Relaxed structures from a DFT study of a Si vacancy near the interface of Si3N4 on Si(001)

They can include metastable forms and reference structures, such as a clean host or a free molecule. Learned potentials proposed many of the starting structures, and made any amorphous part.

A periodic cell (H36N144Si325, charge +1, net moment 1 μB), relaxed in HSE06:
505
Lattice="11.5491 11.5491 0 -11.5491 11.5491 0 0.5542 0.4135 28.1478" pbc="T T T"
Si -4.993 8.94 0.027
Si 6.56 8.941 0.025
N -4.674 15.077 0.036
N 6.872 15.076 0.044
N -0.133 5.001 0.12
N -4.998 10.627 0.122
N 6.552 10.628 0.123
N -0.128 16.554 0.115
H 0.078 5.983 0.245
H 0.092 17.532 0.249
N -7.501 15.49 0.47
N 4.048 15.491 0.472
N -7.393 11.768 0.575
N 4.158 11.769 0.575
Si -1.835 12.002 0.798
Si 9.712 11.994 0.806
Si -1.626 4.545 0.982
Si -1.836 8.476 0.963
Si -1.617 16.096 0.981
Si -1.829 20.021 0.962
Si 2.494 3.455 1.141
Si 2.494 15.008 1.148
Si -8.999 11.513 1.235
Si 2.551 11.518 1.236
Si -5.899 15.346 1.211
Si 5.647 15.347 1.219
Si 2.822 7.721 1.342
Si -5.905 11.405 1.409
Si 5.644 11.405 1.411
Si 2.824 19.268 1.357
Si -6.33 7.831 1.561
Si 5.217 7.83 1.551
Si -1.59 2.361 2.228
Si -1.572 13.907 2.218
Si 2.129 5.652 2.334
Si -1.784 6.388 2.37
Si 2.133 17.203 2.356
Si -1.765 17.937 2.371
Si -5.659 5.804 2.518
Si -1.921 10.208 2.489
Si 9.639 10.2 2.492
Si -5.652 17.354 2.502
Si -9.378 9.638 2.591
Si 2.169 9.636 2.581
Si -5.549 13.459 2.571
Si 5.992 13.457 2.58
Si -9.273 13.35 2.704
Si 2.277 13.35 2.709
Si -5.83 9.678 2.938
Si 5.72 9.671 2.934
Si 0.187 6.051 3.685
Si -3.503 13.697 3.716
Si 8.03 13.696 3.74
Si 0.192 17.602 3.709
Si 0.21 2.137 3.788
Si -3.672 6.048 3.782
Si 0.102 9.894 3.76
Si 0.212 13.69 3.795
Si -3.663 17.596 3.764
Si 0.108 21.435 3.781
Si 3.97 5.767 3.869
Si 3.973 17.316 3.897
Si 7.828 9.842 3.958
Si -3.726 9.858 3.966
Si -7.394 13.469 4.053
Si 4.152 13.469 4.066
Si -7.703 9.737 4.232
Si 3.843 9.73 4.224
Si -3.628 4.071 5.124
Si 0.157 4.116 5.095
Si 0.142 7.923 5.114
Si -3.596 15.621 5.093
Si 0.191 15.652 5.117
Si 0.171 0.229 5.214
Si -3.703 7.89 5.247
Si 7.861 7.874 5.239
Si -3.659 11.829 5.244
Si 0.171 11.765 5.209
Si 7.887 11.801 5.246
Si 0.175 19.475 5.15
Si 3.963 7.682 5.303
Si -7.476 15.477 5.28
Si 4.051 15.469 5.308
Si 3.954 19.247 5.323
Si -7.538 11.675 5.505
Si 4.008 11.659 5.505
Si -1.724 4.045 6.523
Si 2.079 3.977 6.534
Si -5.501 15.569 6.535
Si -1.715 15.601 6.517
Si -5.622 7.844 6.612
Si 5.931 7.821 6.598
Si -1.74 7.869 6.554
Si 2.026 7.876 6.58
Si -1.739 11.73 6.609
Si 9.809 11.721 6.612
Si 2.072 15.57 6.574
Si 6.017 15.566 6.575
Si -1.736 19.405 6.557
Si 2.03 19.399 6.623
Si 2.023 11.731 6.708
Si 6.002 11.703 6.712
Si -9.522 11.764 6.708
Si -5.544 11.754 6.71
Si 1.759 5.916 7.772
Si -1.742 2.143 7.929
Si -1.741 5.949 7.915
Si -1.737 13.701 7.925
Si -5.508 17.453 7.91
Si -1.721 17.493 7.931
Si 2.049 2.17 8.02
Si -5.575 5.928 7.96
Si 2.072 9.739 8.006
Si 5.96 9.707 7.998
Si -9.477 9.777 7.984
Si -5.582 9.769 7.985
Si -1.747 9.771 7.962
Si -5.578 13.735 7.995
Si 2.043 13.687 7.996
Si 5.971 13.673 7.992
Si 2.068 17.479 7.962
Si -1.743 21.31 7.962
Si -3.659 5.948 9.328
Si 4.015 9.523 9.338
Si -3.67 9.746 9.348
Si 7.883 9.72 9.349
Si -7.531 9.855 9.316
Si 4.007 13.624 9.309
Si -3.641 13.714 9.324
Si 7.903 13.69 9.325
Si -7.535 13.97 9.317
Si -3.646 17.492 9.319
Si 0.175 17.479 9.342
Si 4.018 17.505 9.297
Si 0.132 2.154 9.359
Si 0.135 5.931 9.409
Si 0.16 9.738 9.362
Si 0.139 13.695 9.354
Si 0.169 21.296 9.357
Si 4.013 11.59 10.588
Si -3.662 11.745 10.605
Si 0.166 11.721 10.632
Si 7.887 11.719 10.604
Si 11.716 11.727 10.632
Si -7.533 11.883 10.578
Si -3.673 4.059 10.721
Si 3.99 4.537 10.67
Si 3.993 7.425 10.726
Si -3.683 7.825 10.747
Si -3.668 15.625 10.727
Si 0.169 15.608 10.744
Si 3.998 15.584 10.676
Si 0.179 19.366 10.749
Si 4.014 19.431 10.693
Si 0.163 4.044 10.775
Si 0.172 7.834 10.783
Si -3.68 19.352 10.75
Si 5.941 11.739 11.915
Si -9.436 11.785 11.948
Si -5.61 11.804 11.914
Si -1.755 11.675 11.967
Si 2.108 11.725 11.953
Si 9.795 11.669 11.967
Si 5.907 15.625 12.044
Si -5.649 15.712 12.033
Si -1.765 4.072 12.107
Si 2.128 4.153 12.102
Si -5.64 7.838 12.1
Si -1.768 7.784 12.125
Si 2.122 7.768 12.15
Si 5.908 7.756 12.105
Si -1.747 15.625 12.096
Si 2.114 15.62 12.095
Si -1.751 19.328 12.112
Si 2.122 19.388 12.119
Si 2.163 2.138 13.332
Si 2.084 9.831 13.322
Si 5.957 9.834 13.256
Si -5.582 9.888 13.264
Si -1.742 13.612 13.265
Si 2.151 13.637 13.344
Si 9.802 13.604 13.269
Si -5.692 13.717 13.285
Si 5.874 13.657 13.303
Si 2.082 21.422 13.316
Si -1.759 9.765 13.359
Si 9.794 9.756 13.354
Si -1.758 5.918 13.608
Si 5.907 5.91 13.621
Si -1.742 17.467 13.601
Si 2.144 17.48 13.595
Si 5.873 17.462 13.556
Si 2.101 5.928 13.671
Si -3.708 13.6 14.506
Si 7.845 13.562 14.523
Si 0.187 2.048 14.575
Si -7.504 10.028 14.568
Si 4.046 10.007 14.57
Si 0.182 13.568 14.587
Si 7.853 9.718 14.665
Si -3.698 9.754 14.671
Si 0.16 9.763 14.707
Si 0.164 21.337 14.702
Si 4.024 13.734 14.787
Si -7.524 13.762 14.788
Si -3.751 5.846 14.923
Si 0.178 5.925 15.031
Si -3.712 17.394 14.957
Si 0.22 17.474 14.984
Si 4.022 5.922 15.141
Si 4.022 17.473 15.111
Si -3.713 11.745 15.903
Si 7.839 11.71 15.911
Si -7.436 8.223 15.966
Si 4.114 8.218 15.985
Si 0.098 11.719 16.009
Si 11.652 11.739 16
Si 0.161 3.786 16.109
Si -3.786 7.877 16.14
Si -7.537 11.84 16.117
Si 4.013 11.821 16.122
Si -3.678 15.286 16.089
Si 0.178 15.336 16.092
Si 7.857 15.283 16.075
Si 7.78 7.872 16.162
Si 0.295 19.535 16.236
Si 0.274 7.987 16.262
Si -7.553 15.359 16.585
Si 3.996 15.352 16.569
H -1.953 9.818 17.124
H 9.631 9.817 17.115
Si -1.76 3.141 17.281
Si -1.821 8.329 17.308
Si -1.865 12.227 17.264
Si 9.685 12.22 17.263
Si -1.743 14.695 17.28
Si -1.795 19.877 17.304
Si 2.35 8.683 17.401
Si -5.522 11.712 17.381
Si 6.028 11.7 17.387
Si -9.557 11.793 17.391
Si 1.991 11.786 17.395
Si 2.355 20.234 17.39
Si -5.65 8.536 17.456
Si 5.905 8.53 17.469
Si 6.168 14.761 17.646
Si 1.812 3.309 17.735
Si -5.378 14.765 17.652
Si 1.815 14.857 17.73
N -5.467 10.14 18.157
N 6.085 10.133 18.174
N -9.437 10.252 18.246
N 2.11 10.248 18.256
N 1.631 1.643 18.472
N 2.767 7.434 18.547
N -5.268 13.103 18.457
N 6.28 13.099 18.453
N 1.633 13.189 18.469
N 2.773 18.985 18.538
N -5.903 7.386 18.732
N 5.646 7.377 18.74
H -5.164 6.696 18.819
H 6.374 6.673 18.813
N -1.742 3.985 18.868
N 1.339 4.523 18.941
H 0.035 7.191 18.884
H -4.735 10.102 18.875
H 6.822 10.098 18.886
N -1.736 15.537 18.868
N -4.894 15.883 18.945
N 6.653 15.878 18.94
N 1.343 16.07 18.937
H 0.043 18.747 18.878
N 4.02 5.097 19.432
Si 4.173 6.832 19.41
N -0.411 9.885 19.425
Si 9.944 11.15 19.385
Si -1.612 11.151 19.385
N 4.022 16.648 19.428
Si 4.177 18.383 19.404
N -0.402 21.436 19.429
Si 1.353 7.333 19.537
Si 1.362 18.887 19.53
Si -1.721 8.716 19.617
Si -1.71 20.264 19.615
Si -3.319 4.063 19.668
Si -3.315 15.614 19.668
Si -0.216 4.24 19.755
Si 1.248 10.15 19.788
Si -0.211 15.79 19.755
Si 1.257 21.702 19.783
Si 0.794 1.366 20.04
Si 0.795 12.914 20.038
N -2.783 10.078 20.122
N 8.771 10.075 20.117
N -0.865 12.419 20.194
N 10.684 12.419 20.199
Si -5.127 13.246 20.218
Si 6.42 13.244 20.215
Si -6.174 15.853 20.19
Si 5.374 15.851 20.186
Si 2.474 4.895 20.263
Si 2.477 16.446 20.258
H -1.483 13.197 20.394
H 10.065 13.195 20.4
N 1.632 8.731 20.547
N 1.646 20.283 20.539
N -3.717 14.174 20.612
N 7.829 14.173 20.613
N 0.514 2.922 20.654
N -6.436 14.259 20.705
N 5.11 14.256 20.701
N 0.515 14.47 20.653
N 1.742 6.332 20.815
N -9.943 11.538 20.798
N 1.602 11.536 20.801
N 1.747 17.884 20.808
H -7.539 10.246 20.884
H 4.009 10.247 20.883
N -2.243 7.764 20.988
H -5.407 8.675 21.044
H 6.147 8.678 21.038
N -2.237 19.313 20.985
N -3.149 5.048 21.08
N -3.145 16.598 21.081
N 4.152 7.17 21.182
N 4.157 18.718 21.178
N -0.596 5.059 21.264
N -0.591 16.608 21.265
Si 2.576 7.721 21.528
N -5.547 12.121 21.508
N 6.001 12.12 21.506
Si 2.582 19.271 21.524
H -5.02 5.787 21.599
Si -3.185 9.223 21.6
Si 8.368 9.222 21.596
H -5.021 17.341 21.6
Si -1.947 6.15 21.682
N -4.911 9.236 21.733
N 6.642 9.237 21.728
N -5.763 16.659 21.661
N 5.786 16.654 21.658
Si -1.942 17.699 21.682
N 3.098 4.378 21.81
N 3.098 15.927 21.806
N -7.547 10.407 21.891
N 4.002 10.405 21.89
Si -0.293 3.482 22.04
Si -0.292 15.03 22.039
Si -3.233 15.139 21.989
Si 8.313 15.138 21.989
Si 4.288 5.704 22.208
Si -8.886 11.48 22.226
Si 2.662 11.479 22.226
Si -6.655 13.347 22.159
Si 4.894 13.345 22.157
Si 4.289 17.251 22.205
Si -5.835 10.583 22.293
Si 5.715 10.582 22.291
N -1.757 2.766 22.372
N -8.369 13.129 22.361
N 3.18 13.128 22.359
N -1.755 14.314 22.372
H 0.054 8.737 22.477
H 0.055 20.289 22.478
Si 2.512 3.111 22.832
H -0.522 11.572 22.811
H 11.026 11.574 22.809
Si 2.513 14.659 22.829
N -0.236 7.955 23.05
N -0.234 19.504 23.047
N 2.414 8.08 23.114
N 2.416 19.629 23.111
N 0.83 3.049 23.214
N -2.569 9.542 23.23
N 8.982 9.542 23.227
N 0.831 14.596 23.213
N -2.263 6.419 23.415
N -2.261 17.97 23.414
N -3.535 15.357 23.7
N 8.011 15.356 23.7
Si -1.726 8.084 23.824
N -9.452 10.846 23.797
N 2.097 10.845 23.799
N -0.655 11.531 23.819
N 10.894 11.532 23.817
N -6.102 13.578 23.819
N 5.447 13.576 23.818
Si -1.724 19.633 23.823
N 4.226 5.943 23.915
Si 1.112 7.427 23.938
N -3.317 12.494 23.869
N 8.232 12.493 23.867
Si -2.429 13.961 23.898
Si 9.119 13.961 23.898
N 4.226 17.491 23.913
Si 1.114 18.976 23.935
N -5.484 10.821 24.004
N 6.066 10.819 24.003
N 1.371 5.788 24.107
N 1.372 17.337 24.105
Si -2.315 11.079 24.184
Si 9.235 11.079 24.183
H 4.429 19.477 24.248
H 4.428 7.928 24.252
Si 2.667 9.256 24.308
Si 2.668 20.805 24.305
N 3.086 3.522 24.376
Si -4.953 12.428 24.448
Si 6.596 12.427 24.447
N 3.088 15.07 24.372
Si -3.151 5.323 24.476
H 0.613 5.273 24.541
H 0.614 16.823 24.542
Si -3.148 16.873 24.476
N -7.249 8.832 24.69
N 4.299 8.833 24.693
Si 2.84 16.744 24.748
Si 0.45 2.75 24.838
Si 2.838 5.196 24.75
Si 0.804 11.545 24.773
Si 0.452 14.298 24.838
Si 0.804 23.095 24.771
N -4.502 6.287 24.893
N -4.501 17.836 24.894
Si 5.497 5.635 25.019
Si 5.496 17.183 25.018
N -1.257 2.523 25.064
N -1.255 14.072 25.064
Si -7.079 14.336 25.069
Si 4.471 14.335 25.068
N 1.405 8.444 25.321
Si -5.987 9.77 25.285
Si 5.564 9.77 25.285
N 1.407 19.993 25.317
N 1.301 1.487 25.534
N -1.448 8.401 25.549
N 1.302 13.036 25.536
N -1.446 19.95 25.547
N -6.314 15.684 25.791
N 5.236 15.682 25.79
N 0.406 4.084 25.91
N -2.74 10.832 25.858
N 8.811 10.832 25.858
N 0.41 15.632 25.909
N -2.428 4.887 26.012
N -2.423 16.439 26.011
N 0.345 10.72 26.146
N 0.346 22.27 26.145
Si -1.236 3.725 26.249
N -4.968 12.551 26.192
N 6.583 12.55 26.192
Si -1.232 15.275 26.248
N -4.563 8.831 26.285
N 6.989 8.832 26.285
Si 0.112 9.045 26.253
N -7.617 13.269 26.315
N 3.933 13.27 26.315
Si 0.115 20.594 26.25
Si -4.776 7.065 26.444
Si 6.776 7.065 26.445
Si -2.727 9.22 26.352
Si 8.826 9.221 26.352
N 2.82 5.331 26.494
N -6.787 10.569 26.53
N 4.765 10.57 26.53
N 2.823 16.877 26.491
N 5.198 6.511 26.568
N 5.197 18.059 26.566
Si -9.234 13.259 26.94
Si 2.316 13.261 26.942
H -7.514 10.034 26.98
H 4.035 10.036 26.978
Si -3.547 11.929 27.035
Si 8.005 11.93 27.036
Si -6.504 12.173 27.002
Si 5.046 12.174 27.002
Si 4.447 5.056 27.07
Si 4.448 16.603 27.071
Si 1.427 4.564 27.167
Si 1.43 16.113 27.166
H -1.301 3.243 27.631
H -1.298 14.794 27.63
Si -2.963 5.08 27.678
N -3.761 6.578 27.698
Si -2.957 16.631 27.678
N -3.756 18.128 27.698
Si 0.45 11.076 27.823
Si 0.45 22.623 27.822
N 2.074 3.174 27.942
N -2.518 12.864 27.911
N 9.035 12.862 27.915
N 2.076 14.724 27.945
N 0.048 9.256 28.022
N -9.513 11.882 28
N 2.036 11.883 28.001
N 0.052 20.804 28.019
H -3.163 7.311 28.067
H 2.993 8.319 28.062
N -2.709 8.993 28.061
N 8.844 8.995 28.062
H -3.782 14.524 28.127
H 7.764 14.523 28.135
H -3.159 18.861 28.068
H 2.997 19.868 28.077
